Relaxed surfaces of KBaHfWO6 (F-43m)

Miller indices refer to the conventional cell with roughly a = 8.1 Å. A slab's termination, or an adsorbate's site, needn't be the most stable one. Unless it was free, the lattice is the bulk crystal's, which may come from another functional.

A (100) slab (3 Ba, 3 Hf, 3 K, 18 O and 3 W atoms), relaxed in r2SCAN with the first 10 atoms held:
30
Lattice="5.7412 0 0 0 5.7412 0 0 0 26.014" pbc="T T F"
Ba 2.871 0 12.025
K 0 2.871 12.025
O 2.871 2.871 11.96
O 0 0 12.089
W 0 0 14.054
O 1.389 1.389 14.054
O 4.352 1.389 14.054
Hf 2.871 2.871 14.054
O 1.389 4.352 14.054
O 4.352 4.352 14.054
O 0 0 7.952
K 2.871 0 7.956
Ba 0 2.871 8.021
O 2.871 2.871 8.093
Hf 0 0 9.927
O 1.478 1.494 9.997
O 4.263 1.494 9.997
W 2.871 2.871 9.963
O 1.478 4.247 9.997
O 4.263 4.247 9.997
O 0 0 16.091
K 2.871 0 16.131
Ba 0 2.871 16.106
O 2.871 2.871 16.151
W 2.871 2.871 18.011
Hf 0 0 18.058
O 1.48 1.5 18.153
O 4.261 1.5 18.153
O 1.48 4.241 18.153
O 4.261 4.241 18.153

A (110) slab (4 Ba, 4 Hf, 4 K, 24 O and 4 W atoms), relaxed in r2SCAN with the first 16 atoms held:
40
Lattice="5.7412 0 0 0 8.1193 0 0 0 27.3742" pbc="T T F"
W 0 0 12.252
O 0 1.965 12.252
Ba 2.871 2.03 12.252
Hf 0 4.06 12.252
K 2.871 6.089 12.252
O 0 6.154 12.252
O 1.389 0 13.641
O 4.352 0 13.641
O 1.481 4.06 13.733
O 4.26 4.06 13.733
Hf 2.871 0 15.122
K 0 2.03 15.122
O 2.871 2.095 15.122
W 2.871 4.06 15.122
O 2.871 6.025 15.122
Ba 0 6.089 15.122
O 1.763 4.094 7.996
O 4.527 8.031 8.185
K 0.043 2.042 9.039
Ba 0.031 6.122 9.192
Hf 3.097 0.016 9.431
O 2.885 2.096 9.436
O 2.856 6.056 9.426
W 2.741 4.053 9.468
O 4.425 4.07 10.516
O 1.272 0.008 10.758
O 1.534 4.08 10.855
O 4.246 8.118 10.983
O 4.365 4.058 16.391
O 1.337 0.02 16.519
O 1.599 4.068 16.616
O 4.187 0.01 16.858
O 0.014 1.996 17.948
Hf 5.515 4.076 17.943
O 5.726 6.156 17.938
W 0.13 8.113 17.906
Ba 2.84 2.062 18.182
K 2.828 6.102 18.336
O 4.084 3.972 19.189
O 1.107 0.035 19.378

A (211) slab (7 Ba, 7 Hf, 7 K, 42 O and 7 W atoms), relaxed in r2SCAN with the first 26 atoms held:
70
Lattice="5.7412 0 0 0 14.063 0 0 0 27.4544" pbc="T T F"
O 0 3.553 12.017
W 2.871 0 12.07
K 2.871 3.516 12.07
Hf 2.871 7.032 12.07
O 0 10.51 12.123
Ba 2.871 10.547 12.07
O 1.481 1.134 12.872
O 4.26 1.134 12.872
O 1.389 8.241 12.925
O 4.352 8.241 12.925
Hf 0 2.344 13.727
Ba 0 5.86 13.727
W 0 9.375 13.727
K 0 12.891 13.727
O 2.871 12.929 13.674
O 2.871 5.822 13.78
O 1.389 10.51 14.529
O 4.352 10.51 14.529
O 1.481 3.553 14.582
O 4.26 3.553 14.582
O 0 8.241 15.332
O 0 1.134 15.438
Ba 2.871 1.172 15.385
W 2.871 4.688 15.385
K 2.871 8.203 15.385
Hf 2.871 11.719 15.385
O 2.821 1.629 7.362
K 3.037 13.129 7.647
O 1.831 8.398 7.985
Ba 2.718 6.114 8.625
O 5.641 5.901 8.929
O 1.512 11.104 8.864
O 5.417 13.272 8.911
Hf 2.847 2.47 8.981
W 2.6 9.64 9.013
O 4.383 3.591 9.535
O 1.351 3.661 9.501
O 4.204 10.522 9.61
Hf 5.717 11.875 10.117
O 3.049 8.169 10.305
Ba 5.727 1.167 10.414
W 5.704 4.794 10.354
K 5.689 8.239 10.372
O 2.856 1.145 10.459
O 1.388 5.85 11.195
O 4.318 5.784 11.266
O 1.466 12.968 11.26
O 4.226 12.953 11.349
O 4.248 5.782 16.117
O 1.466 5.764 16.17
O 1.39 12.917 16.236
O 4.331 12.965 16.171
O 2.864 3.549 17.046
K 5.737 3.469 17.037
Ba 5.692 10.535 17.067
O 3.042 10.563 17.137
W 5.717 13.964 17.11
Hf 5.708 6.831 17.264
O 1.358 1.061 17.906
O 4.367 1.106 17.876
O 4.263 8.221 17.854
W 2.587 9.127 18.386
Hf 2.852 2.209 18.486
O 1.574 7.593 18.481
O 5.647 12.844 18.494
O 5.43 5.537 18.623
K 2.704 12.643 19.011
Ba 3.063 5.609 19.43
O 1.654 10.236 19.385
O 2.837 3.219 20.051
